Relaxed crystal structures

ScGa(BO3)2 (R-3), relaxed in r2SCAN+rVV10:
{"group": "R-3", "cell": {"a": 4.652, "c": 14.74}, "sites": [["Sc", "3a", 0, 0, 0], ["Ga", "3b", 0, 0, 0.5], ["B", "6c", 0, 0, 0.2442], ["O", "18f", 0.013, 0.3021, 0.2462]]}
